Relaxed structures from a DFT study of an O vacancy holding one H in amorphous In-Ga-Zn oxide (In:Ga:Zn = 1:1:2)

They can include metastable forms and reference structures, such as a clean host or a free molecule. Learned potentials proposed many of the starting structures, and made any amorphous part.

A periodic cell (Ga18HIn18O89Zn36, charge +1), relaxed in r2SCAN:
162
Lattice="12.801 0 0 0 12.801 0 0 0 12.801" pbc="T T T"
O 1.943 3.646 0.137
O 10.544 6.311 0.118
In 4.12 8.613 0.097
Zn 1.436 7.301 0.317
O 3.572 0.54 0.359
O 8.637 11.594 0.441
O 8.793 2.102 0.455
O 6.086 2.468 0.626
Zn 3.476 4.745 0.581
O 10.282 8.972 0.616
O 5.501 10.237 0.635
O 7.451 5.036 0.813
O 2.214 9.213 0.788
Zn 0.504 2.589 0.912
O 11.014 0.291 1.233
Zn 11.743 5.274 1.226
Zn 5.14 0.992 1.404
Ga 7.596 3.252 1.388
O 0.168 11.044 1.365
O 11.712 3.459 1.456
O 0.402 6.46 1.617
Zn 9.556 7.422 1.64
O 7.631 7.802 1.722
Zn 11.336 9.975 1.781
Ga 2.601 0.562 1.934
O 0.855 0.973 1.921
O 4.806 7.854 1.944
In 10.304 2.076 2
O 4.675 4.723 2.129
Zn 6.367 9.597 2.236
In 6.226 6.212 2.343
Zn 8.932 11.701 2.317
O 2.997 11.643 2.548
Ga 12.333 12.559 2.533
O 3.699 1.832 2.692
O 8.88 3.398 2.732
In 1.595 10.092 2.739
O 10.656 6.388 2.899
O 5.698 12.679 2.923
Ga 12.406 7.087 3.141
O 12.472 8.944 3.111
O 7.849 10.358 3.209
O 10.743 11.339 3.204
Ga 4.438 3.335 3.333
O 8.476 0.513 3.462
O 11.439 1.188 3.686
Ga 4.227 8.313 3.661
Ga 4.4 11.602 3.768
O 6.167 2.71 3.93
O 7.58 5.538 3.936
O 5.153 9.908 3.871
O 2.473 8.652 4.025
O 0.524 11.634 4.028
Ga 6.736 0.899 4.057
In 9.656 4.844 4.053
O 5.136 6.851 4.311
O 11.61 3.972 4.598
O 0.369 6.471 4.657
In 10.057 0.07 4.795
O 3.51 4.026 4.803
Ga 8.207 9.78 4.821
In 11.885 10.193 4.771
Ga 12.327 2.312 4.861
O 9.985 9.179 4.932
O 1.286 1.785 5.042
Zn 6.997 3.941 5.186
Zn 6.793 6.681 5.292
O 3.465 12.12 5.271
Zn 1.6 12.614 5.385
Zn 4.275 5.593 5.609
O 6.205 0.314 5.761
O 8.805 3.67 5.824
O 10.157 6.165 5.818
In 1.559 7.726 5.77
O 7.726 8.223 5.837
Ga 2.417 2.99 5.879
In 12.269 5.272 6.117
Ga 9.614 7.839 6.106
O 11.026 11.553 6.122
O 0.272 9.274 6.239
O 8.963 0.616 6.441
O 11.556 1.718 6.457
O 6.096 5.267 6.509
O 3.283 6.938 6.534
O 7.943 10.686 6.51
Zn 4.375 0.312 6.594
O 1.162 3.949 6.891
Ga 7.47 12.516 6.915
O 3.619 2.132 6.966
Zn 9.72 2.33 6.958
Zn 9.375 4.945 7.173
Zn 9.859 10.516 7.326
Zn 6.793 9.287 7.401
O 1.019 12.257 7.418
O 0.386 6.645 7.47
Zn 11.864 12.785 7.475
Zn 1.025 10.377 7.596
O 11.168 4.332 7.726
O 10.107 8.547 7.74
Zn 12.585 2.838 7.909
Zn 3.941 7.474 8.192
Zn 11.96 7.886 8.248
H 2.472 9.713 8.224
Zn 6.6 5.933 8.289
O 5.042 9.269 8.32
Zn 1.5 5.184 8.504
O 4.368 12.675 8.479
O 8.421 5.428 8.722
O 7.32 7.958 8.713
O 7.451 12.42 8.722
O 10.566 11.584 8.786
O 9.453 2.118 8.906
O 12.377 1.199 9.025
In 3.808 2.219 8.98
O 0 9.48 9.14
Zn 9.185 0.16 9.344
In 3.773 10.791 9.278
Zn 1.159 0.079 9.394
O 2.447 6.705 9.402
O 5.094 6.409 9.473
Zn 8.54 3.647 9.622
Zn 11.43 5.1 9.568
In 9.15 7.549 9.595
O 0.222 3.993 9.657
O 2.962 4.11 9.68
Zn 5.989 0.168 9.852
O 11.156 6.94 9.875
Ga 11.392 10.448 9.988
In 1.641 8.425 10.134
O 5.467 2.042 10.17
In 5.846 8.443 10.175
O 2.428 1.319 10.258
In 11.112 2.192 10.421
Ga 3.659 5.654 10.592
O 1.998 11.421 10.596
O 3.608 9.035 10.73
O 10.125 9.276 10.667
O 10.235 4.055 10.774
O 4.896 11.578 10.877
In 1.49 3.055 11.032
O 7.39 3.991 11.125
O 9.933 0.514 11.154
O 8.188 6.833 11.358
O 7.29 9.727 11.357
O 12.103 11.294 11.429
Zn 3.318 12.721 11.449
O 6.92 0.098 11.732
Ga 5.873 3.007 11.651
O 4.775 4.545 11.778
Zn 6.397 5.704 11.779
Zn 11.226 7.847 11.825
O 0.366 8.4 11.783
O 12.634 1.844 11.851
O 5.685 7.496 12.034
Ga 6.294 11.179 12.09
In 9.085 5.08 12.16
Zn 9.234 10.134 12.165
Zn 11.681 0.137 12.282
O 2.989 6.463 12.256
In 0.998 10.47 12.312
Ga 8.57 0.475 12.424
Zn 7.426 8.186 12.663

A periodic cell (Ga18HIn18O89Zn36, charge +1), relaxed in HSE06:
162
Lattice="12.801 0 0 0 12.801 0 0 0 12.801" pbc="T T T"
O 1.953 3.632 0.115
O 10.535 6.297 0.108
In 4.125 8.621 0.096
Zn 1.444 7.307 0.315
O 3.578 0.508 0.375
O 8.813 2.081 0.461
O 8.676 11.597 0.455
O 6.113 2.458 0.617
Zn 3.482 4.736 0.571
O 10.285 8.962 0.619
O 5.514 10.22 0.624
O 7.471 5.021 0.803
O 2.223 9.221 0.777
Zn 0.521 2.584 0.906
O 11.046 0.309 1.233
Zn 11.744 5.283 1.226
Zn 5.134 1.01 1.415
Ga 7.627 3.243 1.369
O 0.175 11.037 1.359
O 11.738 3.466 1.459
O 0.394 6.48 1.614
Zn 9.552 7.407 1.63
O 7.622 7.773 1.711
Zn 11.333 9.983 1.783
Ga 2.608 0.555 1.941
O 0.867 0.97 1.926
O 4.809 7.844 1.931
In 10.339 2.09 1.98
O 4.683 4.715 2.133
Zn 6.349 9.579 2.244
In 6.227 6.197 2.338
Zn 8.894 11.691 2.342
Ga 12.34 12.562 2.531
O 2.98 11.641 2.572
O 3.691 1.851 2.676
O 8.901 3.383 2.724
In 1.587 10.089 2.729
O 10.655 6.377 2.896
O 5.673 12.688 2.949
Ga 12.399 7.091 3.138
O 12.461 8.947 3.116
O 7.841 10.319 3.22
O 10.736 11.345 3.2
Ga 4.437 3.336 3.347
O 8.445 0.479 3.501
Ga 4.215 8.302 3.641
O 11.431 1.196 3.689
Ga 4.385 11.596 3.781
O 7.581 5.527 3.924
O 5.125 9.9 3.863
O 6.149 2.701 3.965
O 2.462 8.637 3.99
O 0.518 11.637 4.016
Ga 6.715 0.894 4.083
In 9.655 4.834 4.051
O 5.133 6.851 4.294
O 11.606 3.977 4.609
O 0.359 6.479 4.654
In 10.059 0.071 4.784
O 3.511 4.022 4.818
Ga 8.21 9.777 4.837
In 11.888 10.205 4.763
Ga 12.321 2.317 4.864
O 9.989 9.199 4.965
O 1.279 1.795 5.054
Zn 6.996 3.944 5.195
Zn 6.793 6.683 5.268
O 3.465 12.126 5.284
Zn 1.599 12.618 5.377
Zn 4.27 5.609 5.605
In 1.552 7.731 5.748
O 6.204 0.321 5.792
O 8.807 3.673 5.825
O 10.152 6.173 5.805
O 7.731 8.217 5.839
Ga 2.413 2.994 5.892
In 12.269 5.279 6.112
Ga 9.615 7.84 6.111
O 11.035 11.565 6.106
O 0.311 9.302 6.2
O 8.974 0.6 6.434
O 11.557 1.729 6.458
O 6.093 5.285 6.5
O 3.271 6.964 6.519
O 7.94 10.684 6.515
Zn 4.37 0.316 6.617
O 1.158 3.962 6.887
Ga 7.481 12.515 6.917
O 3.6 2.137 6.996
Zn 9.714 2.32 6.951
Zn 9.385 4.954 7.163
Zn 9.88 10.516 7.309
Zn 6.795 9.287 7.41
O 1.015 12.253 7.433
Zn 11.87 -0.001 7.473
O 0.373 6.657 7.453
Zn 1.012 10.374 7.601
O 11.173 4.353 7.723
O 10.106 8.541 7.742
Zn 12.577 2.858 7.909
Zn 3.922 7.491 8.187
Zn 6.597 5.929 8.287
Zn 11.95 7.867 8.277
O 5.042 9.273 8.337
H 2.478 9.698 8.268
Zn 1.488 5.201 8.502
O 4.354 12.66 8.497
O 8.416 5.421 8.71
O 7.322 7.963 8.726
O 7.457 12.432 8.719
O 10.58 11.577 8.781
O 9.459 2.118 8.903
O 12.379 1.222 9.028
In 3.809 2.244 8.998
O 0.002 9.467 9.142
Zn 9.195 0.155 9.338
In 3.776 10.791 9.298
Zn 1.173 0.097 9.385
O 2.44 6.721 9.402
O 5.084 6.413 9.463
Zn 8.543 3.648 9.614
Zn 11.414 5.09 9.577
In 9.143 7.563 9.601
O 0.231 4.021 9.661
O 2.963 4.119 9.685
Zn 5.989 0.166 9.851
O 11.128 6.932 9.883
Ga 11.398 10.444 9.988
In 1.655 8.438 10.135
O 5.459 2.041 10.179
In 5.841 8.434 10.169
O 2.429 1.34 10.258
In 11.101 2.182 10.42
Ga 3.655 5.661 10.589
O 2.001 11.425 10.617
O 3.607 9.038 10.741
O 10.128 9.278 10.663
O 10.231 4.039 10.782
O 4.9 11.58 10.881
In 1.476 3.064 11.021
O 7.394 3.985 11.12
O 9.939 0.513 11.152
O 8.18 6.827 11.346
O 7.291 9.714 11.36
O 12.108 11.285 11.427
Zn 3.321 12.736 11.448
O 6.945 0.068 11.73
Ga 5.881 3.011 11.651
O 12.627 1.855 11.835
O 4.782 4.543 11.769
Zn 6.396 5.701 11.764
Zn 11.228 7.848 11.829
O 0.379 8.405 11.771
O 5.667 7.493 12.014
In 9.079 5.088 12.138
Ga 6.294 11.164 12.077
O 2.986 6.451 12.249
Zn 9.238 10.127 12.172
Zn 11.69 0.137 12.275
In 0.998 10.467 12.31
Ga 8.584 0.46 12.427
Zn 7.401 8.169 12.659

A periodic cell (Ga18In18O90Zn36), relaxed in r2SCAN:
162
Lattice="12.801 0 0 0 12.801 0 0 0 12.801" pbc="T T T"
O 1.952 3.649 0.116
O 10.566 6.327 0.096
In 4.115 8.595 0.079
O 3.562 0.546 0.331
Zn 1.436 7.311 0.255
O 8.676 11.614 0.428
O 8.784 2.102 0.454
O 6.081 2.48 0.6
Zn 3.486 4.764 0.555
O 10.293 8.983 0.591
O 5.477 10.258 0.62
O 7.461 5.045 0.805
O 2.202 9.219 0.782
Zn 0.504 2.601 0.883
O 11.034 0.323 1.218
Zn 11.764 5.296 1.211
O 0.174 11.072 1.343
Zn 5.137 0.998 1.368
Ga 7.591 3.261 1.372
O 11.709 3.477 1.421
O 0.422 6.481 1.593
Zn 9.579 7.436 1.619
O 7.653 7.81 1.709
Zn 11.345 10.001 1.741
Ga 2.604 0.577 1.913
O 0.862 1.003 1.922
O 4.827 7.889 1.948
In 10.306 2.095 1.984
O 4.692 4.739 2.108
Zn 6.346 9.609 2.21
In 6.235 6.236 2.333
Zn 8.926 11.711 2.304
O 2.995 11.659 2.531
Ga 12.342 12.579 2.514
O 3.707 1.851 2.658
O 8.884 3.418 2.714
In 1.598 10.097 2.716
O 10.679 6.398 2.88
O 5.696 12.696 2.897
Ga 12.436 7.102 3.126
O 12.475 8.959 3.066
O 7.827 10.378 3.183
O 10.74 11.359 3.177
Ga 4.444 3.352 3.31
O 8.476 0.527 3.441
O 11.44 1.207 3.671
Ga 4.223 8.332 3.666
Ga 4.399 11.619 3.748
O 6.176 2.725 3.903
O 7.583 5.565 3.924
O 5.15 9.929 3.866
Ga 6.736 0.913 4.032
In 9.661 4.865 4.033
O 2.472 8.68 4.038
O 0.52 11.646 4.009
O 5.125 6.867 4.316
O 11.62 3.988 4.575
O 0.39 6.494 4.648
In 11.866 10.2 4.728
In 10.057 0.09 4.777
Ga 12.334 2.328 4.844
O 3.515 4.035 4.778
Ga 8.196 9.793 4.791
O 9.97 9.181 4.871
O 1.29 1.797 5.026
Zn 7.001 3.958 5.166
O 3.465 12.154 5.241
Zn 6.784 6.697 5.292
Zn 1.593 12.616 5.379
Zn 4.274 5.596 5.624
O 6.206 0.323 5.733
O 8.814 3.69 5.793
O 10.155 6.181 5.797
In 1.56 7.755 5.809
O 7.724 8.243 5.816
Ga 2.421 3.007 5.86
In 12.271 5.292 6.098
Ga 9.616 7.859 6.07
O 11.022 11.567 6.096
O 0.172 9.234 6.195
O 8.955 0.661 6.406
O 11.563 1.729 6.437
O 6.103 5.263 6.487
O 7.974 10.717 6.473
Zn 4.377 0.328 6.573
O 3.237 6.867 6.565
O 3.627 2.152 6.94
Zn 9.735 2.364 6.94
O 1.163 3.961 6.874
Ga 7.478 12.537 6.887
Zn 9.359 4.971 7.155
Zn 9.871 10.527 7.31
Zn 6.869 9.316 7.416
O 1.016 12.248 7.384
O 0.353 6.648 7.47
Zn 11.86 12.792 7.458
Zn 0.927 10.36 7.554
O 11.156 4.335 7.696
O 10.081 8.564 7.707
Zn 12.594 2.843 7.887
Zn 3.79 7.714 8.161
Zn 11.945 7.917 8.229
O 2.482 9.376 8.244
Zn 6.548 5.965 8.28
O 5.179 9.38 8.33
Zn 1.511 5.205 8.486
O 4.351 12.703 8.455
O 8.381 5.416 8.694
O 7.328 7.937 8.707
O 7.444 12.453 8.691
O 10.521 11.626 8.769
O 9.462 2.143 8.884
O 12.383 1.19 9.002
In 3.805 2.205 8.961
O 12.676 9.534 9.102
In 3.789 10.774 9.219
Zn 9.169 0.202 9.328
Zn 1.167 0.057 9.359
O 5.027 6.48 9.412
Zn 11.44 5.112 9.533
O 2.367 6.661 9.487
Zn 8.539 3.663 9.607
O 0.2 3.962 9.638
In 9.142 7.544 9.581
O 2.967 4.087 9.665
Zn 5.977 0.172 9.826
O 11.139 6.943 9.851
In 1.664 8.516 10.026
Ga 11.334 10.482 9.977
O 5.482 2.052 10.138
O 2.421 1.304 10.238
In 5.821 8.432 10.165
In 11.134 2.216 10.392
Ga 3.643 5.687 10.555
O 1.976 11.4 10.578
O 10.089 9.28 10.65
O 10.241 4.071 10.753
O 3.682 9.028 10.78
O 4.879 11.607 10.843
In 1.507 3.057 11.006
O 9.93 0.553 11.136
O 7.404 3.989 11.127
O 8.206 6.828 11.353
O 7.281 9.734 11.355
O 12.055 11.289 11.439
Zn 3.294 12.697 11.428
Ga 5.87 3.017 11.621
O 6.92 0.091 11.719
O 4.775 4.553 11.736
O 0.39 8.412 11.714
O 12.643 1.85 11.832
Zn 6.405 5.696 11.787
Zn 11.243 7.863 11.78
O 5.712 7.477 12.044
Ga 6.259 11.176 12.056
In 9.103 5.087 12.153
Zn 9.216 10.136 12.154
Zn 11.676 0.153 12.259
O 3.025 6.467 12.292
In 0.979 10.46 12.284
Ga 8.568 0.482 12.405
Zn 7.438 8.185 12.646

A periodic cell (Ga18HIn18O89Zn36, charge -1), relaxed in r2SCAN:
162
Lattice="12.801 0 0 0 12.801 0 0 0 12.801" pbc="T T T"
O 10.541 6.313 0.095
O 1.882 3.653 0.163
In 4.091 8.58 0.165
Zn 1.371 7.299 0.288
O 3.607 0.556 0.378
O 8.691 11.601 0.429
Zn 3.456 4.782 0.545
O 8.708 2.031 0.583
O 10.279 8.973 0.619
O 5.437 10.258 0.648
O 6.048 2.52 0.657
Zn 0.47 2.449 0.805
O 7.54 4.981 0.94
O 2.153 9.141 0.883
O 11.66 3.397 1.219
Zn 11.749 5.239 1.184
O 10.995 0.282 1.31
Zn 5.184 0.971 1.373
O 0.086 11.001 1.45
Ga 7.566 3.22 1.521
O 0.387 6.426 1.624
Zn 9.57 7.406 1.603
O 7.644 7.815 1.678
Ga 2.618 0.544 1.932
O 0.863 0.933 1.931
Zn 11.264 9.925 1.88
In 10.306 2.077 2.034
O 4.836 7.838 2
O 4.656 4.761 2.102
In 6.264 6.2 2.246
Zn 6.375 9.594 2.204
Zn 8.951 11.709 2.309
O 2.986 11.613 2.54
Ga 12.329 12.532 2.569
O 3.728 1.785 2.718
O 8.919 3.371 2.826
In 1.566 10.055 2.781
O 10.66 6.36 2.884
O 5.749 12.666 2.888
Ga 12.414 7.049 3.165
O 12.441 8.905 3.169
O 7.836 10.374 3.192
Ga 4.443 3.334 3.255
O 10.72 11.332 3.261
O 8.501 0.512 3.457
O 11.456 1.186 3.718
Ga 4.217 8.325 3.695
Ga 4.425 11.611 3.719
O 6.239 2.744 3.777
O 7.553 5.568 3.905
O 5.158 9.915 3.859
Ga 6.767 0.914 4.014
O 0.513 11.585 4.022
In 9.664 4.868 4.071
O 2.461 8.637 4.079
O 5.039 6.903 4.473
O 11.627 3.966 4.584
O 3.515 3.99 4.72
O 0.394 6.448 4.681
In 10.056 0.08 4.821
Ga 8.172 9.811 4.818
In 11.862 10.187 4.842
Ga 12.35 2.309 4.89
O 9.936 9.185 4.899
O 1.313 1.794 4.969
Zn 7.03 3.941 5.131
O 3.539 12.207 5.206
Zn 6.772 6.702 5.261
Zn 1.636 12.591 5.317
Zn 4.308 5.484 5.631
O 6.242 0.425 5.735
Ga 2.409 3.001 5.826
O 8.823 3.693 5.819
O 10.148 6.188 5.82
In 1.54 7.728 5.844
O 7.694 8.246 5.835
In 12.266 5.246 6.139
Ga 9.595 7.865 6.096
O 10.967 11.564 6.155
O 0.023 9.143 6.349
O 8.959 0.692 6.439
Zn 4.397 0.452 6.515
O 11.619 1.722 6.499
O 6.144 5.235 6.476
O 7.888 10.733 6.498
O 3.067 6.399 6.736
O 3.664 2.267 6.934
O 1.149 3.909 6.888
Ga 7.47 12.586 6.918
Zn 9.792 2.372 6.983
H 2.48 8.938 7.046
O 1.01 12.125 7.089
Zn 9.358 4.97 7.182
Zn 6.749 9.297 7.389
Zn 9.801 10.541 7.353
O 0.348 6.598 7.499
Zn 12.009 12.723 7.474
Zn 1.138 10.316 7.562
O 11.145 4.308 7.722
O 10.037 8.571 7.737
Zn 3.685 7.828 7.897
Zn 12.632 2.795 7.97
Zn 1.887 5.421 8.127
Zn 6.543 5.996 8.233
Zn 11.982 7.972 8.178
O 4.96 9.29 8.227
O 4.424 0.069 8.411
O 8.376 5.466 8.702
O 7.235 7.997 8.737
O 7.453 12.502 8.723
O 10.483 11.577 8.826
O 9.463 2.172 8.917
In 3.773 2.193 8.964
O 12.332 1.074 9.06
O 12.775 9.551 9.126
In 3.546 10.993 9.052
Zn 9.211 0.225 9.332
O 2.542 6.951 9.375
Zn 8.527 3.69 9.636
O 2.846 4.254 9.577
Zn 11.439 5.121 9.551
O 5.196 6.34 9.61
In 9.106 7.548 9.557
Zn 5.972 0.226 9.842
O 12.752 3.718 9.819
O 11.135 6.953 9.809
Ga 11.331 10.42 9.978
In 1.755 8.714 10.123
O 5.43 2.094 10.2
In 5.67 8.502 10.163
Zn 0.771 0.283 10.308
O 2.445 1.423 10.354
In 11.133 2.267 10.451
Ga 3.593 5.766 10.547
O 10.063 9.231 10.659
O 4.834 11.594 10.73
O 10.163 4.103 10.807
O 3.692 9.083 10.927
In 1.555 3.216 11.012
O 1.816 11.59 11.004
O 7.332 4.037 11.12
O 9.837 0.619 11.188
Zn 6.313 5.78 11.288
O 8.168 6.825 11.323
O 7.216 9.739 11.337
O 11.914 11.205 11.507
Zn 3.362 12.718 11.475
Ga 5.815 3.07 11.689
O 4.677 4.551 11.739
O 0.371 8.403 11.733
O 6.8 0.082 11.803
O 12.691 1.558 11.784
Zn 11.225 7.822 11.755
Ga 6.152 11.144 12.021
O 5.662 7.466 12.066
In 9.003 5.095 12.208
Zn 9.208 10.113 12.163
Zn 11.436 0.043 12.32
O 2.917 6.441 12.251
Ga 8.461 0.474 12.446
In 0.862 10.425 12.436
Zn 7.392 8.16 12.604

A periodic cell (Ga18HIn18O89Zn36, charge -1), relaxed in HSE06:
162
Lattice="12.801 0 0 0 12.801 0 0 0 12.801" pbc="T T T"
O 1.886 3.644 0.144
O 10.543 6.305 0.081
In 4.104 8.586 0.174
Zn 1.386 7.309 0.283
O 3.619 0.531 0.397
O 8.725 11.605 0.439
Zn 3.465 4.767 0.543
O 8.745 2.013 0.566
O 6.09 2.508 0.64
O 10.283 8.964 0.622
O 5.452 10.243 0.642
Zn 0.478 2.446 0.798
O 7.574 4.979 0.918
O 2.164 9.152 0.878
O 11.684 3.405 1.245
Zn 11.751 5.248 1.186
O 11.021 0.297 1.313
Zn 5.175 1.004 1.395
O 0.091 10.995 1.45
Ga 7.616 3.218 1.46
O 0.381 6.447 1.617
Zn 9.571 7.391 1.592
O 7.641 7.79 1.668
Ga 2.622 0.544 1.939
O 0.871 0.932 1.934
Zn 11.262 9.932 1.882
In 10.333 2.085 2.021
O 4.846 7.823 2.001
O 4.678 4.748 2.11
In 6.277 6.18 2.229
Zn 6.358 9.574 2.217
Zn 8.909 11.701 2.329
O 2.968 11.618 2.561
Ga 12.335 12.535 2.566
O 3.716 1.821 2.691
O 8.922 3.354 2.809
In 1.56 10.055 2.774
O 10.659 6.345 2.88
O 5.721 12.684 2.915
Ga 12.408 7.053 3.16
O 12.43 8.907 3.172
O 7.822 10.343 3.209
Ga 4.445 3.339 3.287
O 10.706 11.335 3.255
O 8.468 0.488 3.486
O 11.444 1.192 3.723
Ga 4.203 8.317 3.684
Ga 4.41 11.611 3.729
O 5.127 9.912 3.849
O 6.198 2.728 3.866
O 7.549 5.558 3.892
Ga 6.745 0.912 4.047
O 2.446 8.629 4.05
O 0.503 11.585 4.011
In 9.657 4.854 4.064
O 5.023 6.919 4.489
O 11.619 3.971 4.593
O 3.507 3.993 4.741
O 0.383 6.455 4.677
In 10.051 0.075 4.804
Ga 8.177 9.804 4.834
In 11.862 10.195 4.832
Ga 12.34 2.314 4.891
O 9.939 9.198 4.925
O 1.301 1.807 4.979
Zn 7.023 3.946 5.159
Zn 6.764 6.702 5.237
O 3.533 12.22 5.211
Zn 1.628 12.593 5.314
Zn 4.295 5.501 5.641
O 6.239 0.404 5.764
Ga 2.398 3.006 5.84
O 8.824 3.696 5.818
O 10.141 6.19 5.8
In 1.528 7.737 5.825
O 7.701 8.235 5.834
In 12.268 5.252 6.132
Ga 9.597 7.861 6.096
O 10.969 11.574 6.135
O 0.037 9.159 6.323
O 8.96 0.678 6.421
Zn 4.394 0.455 6.527
O 11.615 1.738 6.5
O 6.138 5.254 6.478
O 7.893 10.722 6.506
O 3.046 6.419 6.73
O 1.141 3.921 6.888
Ga 7.483 12.572 6.92
O 3.64 2.264 6.959
Zn 9.779 2.358 6.972
H 2.513 8.961 6.969
O 1.005 12.131 7.086
Zn 9.375 4.976 7.171
Zn 9.83 10.532 7.338
Zn 6.761 9.286 7.401
O 0.338 6.609 7.483
Zn 12.013 12.745 7.461
Zn 1.109 10.323 7.559
O 11.156 4.331 7.72
O 10.039 8.557 7.736
Zn 3.652 7.87 7.877
Zn 12.62 2.813 7.971
Zn 1.887 5.446 8.12
Zn 6.55 5.99 8.241
Zn 11.979 7.957 8.208
O 4.975 9.287 8.242
O 4.406 0.059 8.424
O 8.383 5.459 8.691
O 7.462 12.511 8.721
O 7.239 7.992 8.753
O 10.494 11.566 8.82
O 9.473 2.173 8.91
In 3.772 2.18 8.975
O 12.332 1.086 9.06
O 12.772 9.544 9.129
In 3.561 10.984 9.056
Zn 9.225 0.221 9.323
O 2.546 6.98 9.376
Zn 8.533 3.688 9.63
O 2.842 4.272 9.583
Zn 11.426 5.112 9.557
O 5.2 6.332 9.62
In 9.104 7.557 9.56
Zn 5.976 0.219 9.841
O 12.748 3.718 9.833
O 11.118 6.945 9.82
Ga 11.334 10.417 9.979
In 1.784 8.748 10.119
O 5.428 2.091 10.196
In 5.664 8.48 10.166
Zn 0.776 0.312 10.319
O 2.447 1.449 10.365
In 11.136 2.261 10.446
Ga 3.589 5.779 10.546
O 10.064 9.23 10.653
O 4.829 11.597 10.734
O 10.162 4.084 10.812
In 1.559 3.241 11.001
O 3.71 9.072 10.95
O 1.794 11.612 11.044
O 7.336 4.031 11.113
O 9.845 0.616 11.177
Zn 6.306 5.769 11.288
O 8.166 6.824 11.31
O 7.212 9.725 11.339
O 11.899 11.185 11.52
Zn 3.355 12.715 11.491
Ga 5.822 3.069 11.679
O 4.681 4.538 11.739
O 0.396 8.418 11.718
O 6.826 0.049 11.791
O 12.676 1.56 11.78
Zn 11.235 7.829 11.754
Ga 6.148 11.128 12.009
O 5.652 7.454 12.064
In 9.01 5.114 12.174
O 2.916 6.424 12.247
Zn 9.22 10.11 12.169
Zn 11.436 0.04 12.317
Ga 8.477 0.458 12.437
In 0.853 10.424 12.44
Zn 7.377 8.145 12.598

A periodic cell (Ga18HIn18O89Zn36, charge +1), relaxed in r2SCAN:
162
Lattice="12.801 0 0 0 12.801 0 0 0 12.801" pbc="T T T"
O 1.902 3.643 0.147
O 10.512 6.304 0.105
In 4.092 8.565 0.092
O 3.641 0.531 0.343
Zn 1.383 7.29 0.285
O 8.663 11.601 0.421
O 8.721 2.037 0.564
O 6.056 2.517 0.631
Zn 3.463 4.77 0.555
O 10.288 8.973 0.628
O 5.461 10.217 0.618
Zn 0.485 2.471 0.829
O 2.182 9.141 0.844
O 7.519 4.985 0.915
Zn 11.725 5.221 1.173
O 10.962 0.245 1.331
O 11.669 3.382 1.259
Zn 5.201 0.974 1.365
O 0.1 10.982 1.41
Ga 7.569 3.225 1.494
O 0.354 6.434 1.587
Zn 9.548 7.399 1.608
O 7.624 7.809 1.683
Ga 2.637 0.536 1.883
O 0.877 0.913 1.897
O 4.806 7.779 1.915
Zn 11.289 9.905 1.895
In 10.296 2.063 2.048
O 4.65 4.726 2.106
Zn 6.44 9.596 2.175
In 6.244 6.176 2.264
Zn 8.993 11.72 2.292
O 3.006 11.613 2.523
Ga 12.346 12.523 2.544
O 3.725 1.77 2.711
In 1.604 10.044 2.748
O 8.903 3.362 2.815
O 10.643 6.372 2.89
O 5.783 12.663 2.869
Ga 12.396 7.044 3.134
O 12.484 8.905 3.183
O 7.925 10.338 3.172
Ga 4.443 3.313 3.273
O 10.764 11.306 3.282
O 8.53 0.5 3.469
Ga 4.263 8.311 3.609
O 11.475 1.173 3.719
Ga 4.465 11.594 3.679
O 6.228 2.727 3.804
O 5.203 9.898 3.789
O 7.563 5.544 3.905
Ga 6.789 0.911 4.01
O 0.556 11.609 3.981
In 9.653 4.857 4.06
O 2.525 8.635 4.051
O 5.096 6.884 4.384
O 11.612 3.973 4.584
O 0.386 6.445 4.646
In 10.098 0.021 4.805
O 3.551 4.005 4.763
Ga 8.254 9.794 4.804
Ga 12.335 2.321 4.883
In 11.973 10.186 4.854
O 1.31 1.833 4.961
O 10.036 9.209 4.999
Zn 7.018 3.94 5.138
Zn 1.729 12.678 5.089
Zn 6.804 6.703 5.246
O 3.578 12.182 5.182
Zn 4.308 5.556 5.602
O 6.276 0.416 5.74
In 1.584 7.705 5.749
Ga 2.417 3.022 5.834
O 8.81 3.673 5.834
O 10.151 6.168 5.811
O 7.748 8.235 5.815
In 12.25 5.274 6.12
Ga 9.623 7.841 6.126
O 11.095 11.551 6.175
O 0.511 9.388 6.255
Zn 4.441 0.397 6.526
O 9.046 0.6 6.464
O 11.634 1.765 6.522
O 6.128 5.269 6.474
O 7.939 10.71 6.485
O 3.107 6.599 6.712
O 1.172 3.971 6.883
Ga 7.507 12.554 6.901
O 3.569 2.152 6.95
Zn 9.764 2.343 6.954
O 1.057 12.264 7.052
Zn 9.383 4.944 7.185
Zn 9.851 10.517 7.323
O 0.364 6.699 7.419
Zn 6.781 9.285 7.356
Zn 11.868 12.778 7.524
H 1.595 0.05 7.601
O 11.185 4.367 7.743
Zn 1.335 10.372 7.68
O 10.108 8.542 7.761
Zn 12.623 2.839 7.971
Zn 1.837 5.426 8.116
Zn 6.608 5.981 8.227
Zn 3.961 7.523 8.161
O 4.984 9.246 8.212
Zn 11.984 7.9 8.312
O 4.358 12.784 8.42
O 8.417 5.463 8.713
O 7.282 8 8.722
O 7.439 12.487 8.705
O 10.479 11.582 8.807
O 9.491 2.155 8.901
In 3.756 2.177 8.976
O 12.403 1.046 9.058
O 12.774 9.557 9.09
In 3.611 10.855 9.088
Zn 9.179 0.213 9.337
O 2.469 6.826 9.4
O 5.12 6.375 9.486
Zn 8.548 3.666 9.628
O 2.852 4.186 9.575
Zn 11.423 5.09 9.609
In 9.137 7.552 9.579
Zn 5.956 0.195 9.818
O 12.755 3.694 9.822
O 11.157 6.931 9.88
Ga 11.348 10.446 9.968
In 1.693 8.607 10.089
O 5.414 2.058 10.194
In 5.771 8.573 10.154
O 2.43 1.353 10.345
Zn 0.74 0.193 10.406
In 11.148 2.227 10.442
Ga 3.575 5.693 10.566
O 10.116 9.257 10.683
O 4.888 11.516 10.709
O 10.164 4.06 10.826
O 3.654 9.063 10.783
O 1.938 11.481 10.901
In 1.543 3.141 11.015
O 7.319 4.039 11.075
O 9.838 0.592 11.179
Zn 6.314 5.78 11.268
O 8.162 6.82 11.312
O 7.27 9.737 11.345
O 12.09 11.358 11.364
Zn 3.413 12.693 11.436
Ga 5.822 3.054 11.664
O 4.703 4.566 11.718
O 0.369 8.416 11.731
O 6.797 0.089 11.784
O 12.695 1.542 11.799
Zn 11.226 7.829 11.816
O 5.663 7.487 11.969
Ga 6.202 11.148 12.038
In 8.993 5.079 12.198
O 2.937 6.449 12.249
Zn 9.198 10.103 12.176
Zn 11.408 0.034 12.348
Ga 8.454 0.482 12.436
In 0.923 10.43 12.401
Zn 7.386 8.13 12.614
